Relaxed structures from a DFT study of an O vacancy near the interface of monoclinic ZrO2(001) on amorphous SiO2

They can include metastable forms and reference structures, such as a clean host or a free molecule. Learned potentials proposed many of the starting structures, and made any amorphous part.

A periodic cell (O355Si78Zr100), relaxed in HSE06:
533
Lattice="11.6852 11.6515 0 -11.4247 11.6515 0 0 0 26.6745" pbc="T T T"
O 0.558 4.126 0.097
O 2.9 8.72 0.119
O -3.533 8.883 0.108
O 8.022 8.908 0.125
O -8.056 11.43 0.106
O 3.499 11.43 0.114
O 0.674 15.775 0.1
O 3.025 20.369 0.133
O -0.939 1.847 0.153
O 1.204 6.815 0.244
O -0.81 13.49 0.151
O 1.316 18.466 0.242
O -5.189 15.842 0.359
O 6.381 15.845 0.364
O -1.822 5.362 0.543
O 0.603 9.387 0.533
O -8.609 13.961 0.54
O 2.941 13.959 0.549
O 0.727 21.04 0.534
O -3.899 11.926 0.647
O -1.698 17.006 0.56
Zr -5.783 11.484 0.656
Zr 5.767 11.495 0.678
O 7.653 11.932 0.657
O -6.097 7.092 0.836
O 5.476 7.098 0.809
Zr 3.557 6.835 0.998
Zr -1.466 9.082 1.002
Zr 3.667 18.484 1.03
Zr -1.337 20.734 1.006
Zr 0.816 2.259 1.279
Zr -3.705 4.523 1.294
Zr 0.944 13.906 1.28
Zr -3.59 16.175 1.29
Zr -2.224 12.451 1.443
Zr 9.333 12.451 1.443
Zr -6.644 14.873 1.425
Zr 4.923 14.877 1.435
Zr 0.142 5.644 1.622
Zr -9.116 10.194 1.588
Zr 2.436 10.189 1.586
Zr 0.268 17.294 1.624
Zr -4.69 8.061 1.693
Zr 6.87 8.062 1.699
O 3.674 4.942 1.802
O -10.204 11.983 1.822
O 1.347 11.978 1.825
O 3.807 16.581 1.81
O -5.64 9.826 1.907
O 5.912 9.823 1.913
O -3.035 14.365 1.857
O 8.526 14.364 1.863
O -0.816 7.426 2.054
O -0.691 19.074 2.052
O -1.356 10.796 2.436
O 10.2 10.794 2.439
O -5.918 13.134 2.398
O 5.637 13.129 2.4
O -3.758 6.23 2.494
O -3.629 17.879 2.496
O 0.91 3.827 2.585
O -8.246 8.457 2.617
O 3.305 8.45 2.608
O 1.044 15.476 2.589
O -2.858 8.742 2.743
O -0.628 1.764 2.791
O 8.698 8.739 2.752
O -7.663 11.054 2.83
O 3.89 11.053 2.831
O -0.5 13.414 2.79
O 1.872 17.983 2.836
O 1.723 6.323 2.858
O -5.06 15.7 2.877
O 6.499 15.698 2.88
O -1.155 5.17 3.253
O 1.253 9.826 3.304
O -3.23 12.224 3.318
O 8.328 12.224 3.322
O -7.875 14.532 3.253
O 3.691 14.532 3.272
O -1.011 16.824 3.268
O 1.386 21.483 3.301
O -5.613 7.666 3.535
O 5.931 7.659 3.527
Zr 2.655 4.663 3.748
Zr -1.982 7.043 3.75
Zr -11.201 11.666 3.706
Zr 0.349 11.662 3.71
Zr -4.218 13.972 3.74
Zr 7.34 13.972 3.746
Zr 2.786 16.313 3.747
Zr -6.669 9.444 3.794
Zr 4.88 9.439 3.789
Zr -1.845 18.695 3.757
Zr -2.819 10.403 4.129
Zr 8.742 10.403 4.128
Zr -7.421 12.729 4.052
Zr 4.129 12.725 4.061
Zr -0.611 3.402 4.196
Zr -5.187 5.756 4.207
Zr 1.786 8.015 4.17
Zr -0.475 15.046 4.199
Zr -5.053 17.405 4.207
Zr 1.921 19.672 4.169
O 4.367 5.435 4.523
O -4.839 10.131 4.504
O 6.718 10.122 4.498
O -9.47 12.446 4.456
O 2.08 12.449 4.459
O 4.496 17.091 4.521
O -2.621 3.065 4.564
O -0.233 7.607 4.625
O -2.488 14.707 4.561
O -0.096 19.275 4.612
O 1.298 3.689 5.139
O -0.943 10.662 5.086
O 10.619 10.666 5.084
O -5.531 12.999 5.079
O 6.021 12.996 5.072
O 1.436 15.332 5.147
O -3.288 6 5.155
O -7.892 8.342 5.202
O 3.657 8.338 5.199
O -3.154 17.652 5.153
O -0.298 1.49 5.396
O -2.517 8.461 5.404
O -7.123 10.82 5.398
O 4.43 10.809 5.397
O -0.176 13.139 5.396
O -4.75 15.467 5.436
O 6.802 15.464 5.44
O -2.375 20.111 5.42
O 2.103 6.131 5.477
O 2.229 17.783 5.452
O -7.812 13.747 5.916
O 3.743 13.725 5.947
O -0.982 4.458 5.992
O 1.366 9.068 5.956
O -3.217 11.423 5.964
O 8.345 11.423 5.958
O -0.848 16.088 5.998
O 1.504 20.724 5.958
O -5.559 6.659 6.094
O 6.002 6.667 6.089
Zr 1.611 1.761 6.334
Zr 6.338 11.063 6.336
Zr 1.731 13.405 6.342
Zr -3.011 4.1 6.404
Zr 3.968 6.408 6.437
Zr -0.621 8.7 6.391
Zr -5.222 11.067 6.354
Zr -2.873 15.732 6.399
Zr 4.088 18.072 6.43
Zr -0.477 20.349 6.399
Zr -6.079 14.436 6.747
Zr 0.768 5.115 6.831
Zr -3.805 7.425 6.825
Zr 3.126 9.737 6.787
Zr -8.423 9.755 6.792
Zr -1.47 12.099 6.766
Zr 10.106 12.082 6.752
Zr 5.475 14.439 6.753
Zr 0.908 16.765 6.825
Zr -3.663 19.065 6.827
O -4.794 9.211 7.137
O 6.788 9.212 7.14
O 2.159 11.54 7.089
O -9.383 11.564 7.104
O 4.394 4.578 7.183
O -2.38 13.928 7.22
O 9.189 13.929 7.197
O 4.525 16.233 7.185
O -0.114 6.941 7.318
O -0.005 18.574 7.282
O 1.633 3.403 7.742
O -0.618 10.387 7.69
O -5.193 12.737 7.73
O 6.363 12.73 7.695
O -0.475 22.034 7.688
O -2.934 5.73 7.816
O 4.015 8.036 7.812
O -7.538 8.051 7.81
O 1.776 15.053 7.757
O -2.792 17.363 7.804
O 0.105 1.297 8.016
O -6.726 10.631 7.992
O 4.837 10.606 7.98
O 0.239 12.954 8.009
O -4.342 15.301 8.043
O 7.214 15.314 8.042
O 2.479 5.949 8.132
O -2.123 8.267 8.052
O 2.606 17.627 8.086
O -1.979 19.914 8.095
O -7.169 14.113 8.532
O 1.999 9.373 8.562
O 9.001 11.749 8.558
O -2.564 11.761 8.572
O 4.429 14.117 8.586
O 2.153 21.058 8.562
O -0.357 4.747 8.659
O -4.851 7.118 8.729
O 6.721 7.106 8.719
O -0.187 16.412 8.663
Zr 1.09 11.222 8.93
Zr 3.336 4.235 9.043
Zr -5.845 8.913 8.997
Zr 5.738 8.901 8.973
Zr -10.434 11.237 8.958
Zr -3.488 13.557 9.01
Zr 8.091 13.556 8.953
Zr 3.46 15.907 9.025
Zr -1.256 6.586 9.116
Zr -1.093 18.235 9.131
Zr 4.851 12.27 9.318
Zr 0.116 2.924 9.403
Zr -2.104 9.93 9.389
Zr 9.461 9.945 9.395
Zr -6.708 12.304 9.353
Zr 0.264 14.592 9.431
Zr -4.212 16.891 9.448
Zr -4.427 5.281 9.48
Zr 2.49 7.626 9.499
Zr 2.645 19.296 9.499
O -4.106 9.651 9.749
O 2.845 11.919 9.7
O -8.704 11.954 9.747
O 7.459 9.633 9.773
O -6.273 16.636 9.856
O 5.249 16.599 9.901
O -1.873 2.447 9.951
O 0.553 7.068 10.039
O -1.73 14.098 9.952
O 0.668 18.841 9.973
O -0.208 10.225 10.249
O -0.091 21.918 10.247
O 1.936 3.297 10.325
O 6.742 12.513 10.299
O -7.12 7.829 10.435
O 4.46 7.838 10.425
O -4.882 12.567 10.395
O 2.138 14.86 10.355
O -2.372 17.082 10.424
O -2.57 5.461 10.465
O 0.484 1.04 10.645
O -6.37 10.328 10.574
O 5.181 10.303 10.578
O 0.596 12.651 10.614
O -4.045 15.01 10.61
O 7.491 14.981 10.583
O -1.756 8.016 10.701
O 2.976 17.292 10.684
O 2.888 5.666 10.786
O -1.632 19.647 10.81
O -7.174 13.517 11.042
O 4.458 13.279 11.111
O 2.139 8.862 11.185
O -2.508 11.061 11.164
O 9.037 11.053 11.196
O 2.251 20.577 11.169
O -0.298 3.93 11.309
O -0.113 15.567 11.298
Zr 4.857 6.062 11.543
O -4.606 17.873 11.514
O -4.836 6.169 11.565
Zr -9.074 12.941 11.64
Zr 2.453 12.861 11.584
Zr -2.345 3.661 11.658
Zr -4.425 10.544 11.668
Zr 7.12 10.552 11.658
Zr -2.193 15.295 11.656
Zr 4.856 17.623 11.683
Zr 0.086 8.35 11.755
Zr 6.272 13.871 11.835
Zr 0.265 19.987 11.778
Zr -0.737 11.65 11.891
Zr 10.836 11.652 11.902
Zr 1.38 4.763 11.996
Zr 3.891 9.519 11.96
Zr -7.665 9.553 11.961
Zr -5.415 13.869 12.015
Zr 1.668 16.275 12.076
O 3.021 11.186 12.331
O -8.468 11.273 12.344
Zr -3.074 7.063 12.431
O -3.898 8.82 12.355
O 7.567 8.839 12.419
Zr -2.903 18.782 12.447
O 5.144 15.528 12.546
O -6.511 15.772 12.633
O 1.594 18.571 12.616
O 1.455 6.937 12.71
O -0.337 21.585 12.748
O -0.478 9.937 12.751
O 2.409 3.134 12.885
O -4.12 12.283 12.947
O 7.35 12.336 12.941
O -1.738 13.345 12.881
O 9.798 13.301 12.901
O 2.677 14.557 12.906
O 4.018 7.611 13.043
O -7.55 7.744 13.032
O -2.112 4.951 13.148
O -1.012 7.113 13.113
O -3.804 14.727 13.126
O 7.767 14.736 13.102
O -2.03 16.654 13.137
O -6.007 10.45 13.16
O 5.471 10.597 13.154
O -10.716 12.292 13.234
O 0.812 12.291 13.229
O -0.849 18.77 13.25
O 3.413 17.074 13.332
O -6.531 13.059 13.518
Si 3.668 3.848 13.642
O 4.908 13.263 13.639
Si 4.132 14.779 13.596
Si 2.851 18.572 13.629
Si -0.668 5.536 13.749
Si 2.693 6.957 13.73
Si -3.144 13.356 13.711
Si 8.394 13.365 13.713
O 0.571 16.465 13.685
O 2.987 5.351 13.753
Si -0.778 17.27 13.987
Si -6.308 11.629 14.255
Si 5.165 11.724 14.278
O 1.74 21.525 14.299
O -3.445 6.998 14.383
O 1.579 9.927 14.356
O -3.244 18.697 14.431
Si -10.689 11.349 14.535
Si 0.801 11.384 14.554
O -7.559 11.051 15.086
O -0.7 11.09 15.14
O 10.921 11.091 15.144
O 3.891 11.204 15.08
O -7.48 14.968 15.087
O 4.051 15.181 15.115
O 2.435 19.104 15.102
O 2.344 7.561 15.178
O -3.215 13.33 15.337
O 8.31 13.341 15.336
O -0.702 5.332 15.405
O -5.246 11.828 15.463
O 6.243 11.913 15.45
O -2.444 9.099 15.63
O -0.945 17.054 15.587
Si 1.776 20.507 15.58
Si 1.638 8.941 15.652
O 9.097 9.186 15.666
Si -3.162 7.64 15.817
O -9.839 12.003 15.764
O 1.609 12.067 15.805
Si -3.075 19.395 15.859
O 0.241 20.379 16.048
O 0.117 8.776 16.131
Si -1.113 9.849 16.112
Si -0.936 21.506 16.109
Si -8.563 11.157 16.319
Si 2.918 11.272 16.349
Si -4.519 12.99 16.293
Si 7.006 13.042 16.303
O 6.892 7.943 16.503
O -5.423 14.336 16.54
O 6.121 14.397 16.532
Si -6.826 15.153 16.542
O -4.55 7.813 16.605
Si 4.738 15.265 16.561
O -9.034 9.638 16.704
O 4.693 5.102 16.782
O -2.258 6.757 16.847
O 2.52 9.742 16.757
Si -0.994 5.765 16.946
O 4.902 16.842 16.85
O -2.282 18.585 17.045
Si -1.068 17.524 17.127
O 0.319 6.522 17.52
O -1.302 10.424 17.591
O 10.367 10.415 17.602
O -7.935 11.913 17.588
O 3.592 12.037 17.582
O -7.925 14.563 17.555
O 3.649 14.676 17.589
O 0.307 18.232 17.598
O 4.672 7.678 17.677
O -6.853 7.754 17.675
O 7.334 12.397 17.746
O -4.178 12.391 17.758
Si -5.341 8.338 17.886
Si 6.153 8.348 17.862
Si 4.272 6.127 17.977
O -5.105 9.925 17.968
O 6.339 9.942 17.99
Si 4.365 17.877 17.983
O -1.274 4.615 18.112
O 2.78 17.795 18.196
O 2.717 6.041 18.336
O -1.302 16.366 18.28
Si -8.327 13.259 18.404
Si 3.232 13.374 18.429
O 1.525 1.565 18.73
Si 1.239 6.423 18.837
Si -4.452 11.155 18.792
Si 7.068 11.154 18.78
O 1.661 13.342 18.759
Si 1.333 18.095 18.83
O 5.143 5.612 19.232
Si -1.423 10.717 19.16
Si 10.135 10.698 19.16
O -4.858 7.736 19.323
O 6.715 7.721 19.26
O 5.1 17.387 19.331
O 8.527 10.784 19.408
O -3.013 10.824 19.486
O -0.606 12.066 19.492
O 10.908 12.058 19.547
O 1.264 7.814 19.64
Si -0.722 4.383 19.653
O -7.424 13.337 19.723
O 4.147 13.391 19.74
Si -0.602 16.064 19.746
O 1.386 19.451 19.687
O 0.619 5.283 19.799
O 0.79 16.9 19.778
Si 0.407 1.443 19.9
O -5.555 11.464 19.934
O 6.007 11.498 19.947
Si 0.531 13.129 19.904
O -0.326 2.866 20.003
O -0.721 9.528 20.014
O -0.251 14.524 20.041
O -0.609 21.166 20.038
Si 6.222 6.431 20.098
Si -5.405 6.461 20.146
O -4.194 5.434 20.362
O -3.948 17.135 20.393
O -9.728 10.192 20.522
O 1.838 10.197 20.505
Si 0.721 9.011 20.552
Si 0.838 20.661 20.578
Si -6.574 12.421 20.734
Si 4.976 12.446 20.744
O -1.767 4.806 20.823
O -1.548 16.496 20.991
O -10.225 12.627 21.257
O 1.318 12.631 21.253
Si -3.191 4.989 21.542
O 5.482 6.814 21.498
O -6.059 6.847 21.582
Si -9.328 11.311 21.641
Si 2.219 11.315 21.629
O -7.722 11.624 21.599
O 3.821 11.638 21.585
O -5.579 13.385 21.558
O 5.959 13.387 21.597
Si -3.016 16.664 21.619
O 0.569 8.566 22.11
O -6.148 15.872 22.073
O 5.393 15.882 22.099
O 0.686 20.222 22.135
O 7.913 15.237 22.177
O -3.632 15.251 22.199
Si -5.138 14.658 22.428
Si 6.407 14.668 22.446
Si 5.093 5.73 22.635
O -3.181 6.177 22.678
Si 5.225 17.385 22.685
O -3.036 17.847 22.752
O -9.795 10.683 23.084
O 1.756 10.681 23.07
O 3.61 5.853 23.208
O 3.742 17.518 23.25
Si 0.781 9.415 23.474
Si 0.911 21.073 23.491
O -5.446 5.892 23.933
O -5.341 17.571 23.899
Si -4.033 6.642 24
O -0.644 9.916 24.026
O -5.334 14.126 23.955
O 6.224 14.152 23.98
Si -3.928 18.306 24.044
O -0.511 21.577 24.049
O -4.289 8.215 24.276
O 7.246 8.227 24.311
O -1.179 12.352 24.439
O 10.368 12.363 24.445
O -0.205 3.008 24.526
O 1.766 4.672 24.462
O -0.073 14.652 24.526
O 1.873 16.348 24.472
O -3.147 10.472 24.559
O 8.405 10.48 24.568
Si 3.271 5.191 24.656
O 1.359 8.49 24.67
O -7.86 13.114 24.677
O 3.7 13.113 24.686
Si 3.382 16.847 24.686
O 1.492 20.142 24.68
O -0.686 5.547 24.85
Si -1.626 10.852 24.882
Si 9.925 10.863 24.893
O -0.602 17.18 24.857
Si -6.572 14.099 24.976
Si 4.98 14.107 24.991
O -7.208 15.573 25.026
O 4.323 15.572 25.051
Si 0.375 4.382 25.161
Si 0.484 16.034 25.165
Si -0.344 1.627 25.308
O -3.258 6.069 25.302
Si -4.155 9.456 25.333
Si -0.212 13.27 25.307
Si 7.393 9.477 25.353
O -3.177 17.723 25.36
O 3.479 6.235 25.817
Si -1.745 6.258 25.84
O -5.485 10.257 25.761
O 6.063 10.278 25.774
O -10.266 12.735 25.753
O 1.292 12.731 25.754
O 3.595 17.884 25.85
Si -1.643 17.903 25.858
O -1.305 7.769 26.096
Si -8.631 12.761 26.064
Si 2.925 12.76 26.071
O -1.199 19.415 26.1
Si 1.4 8.297 26.273
Si 1.528 19.948 26.28
O -6.145 13.503 26.439
O -1.492 10.835 26.501
O 10.059 10.847 26.512
O 5.407 13.511 26.453
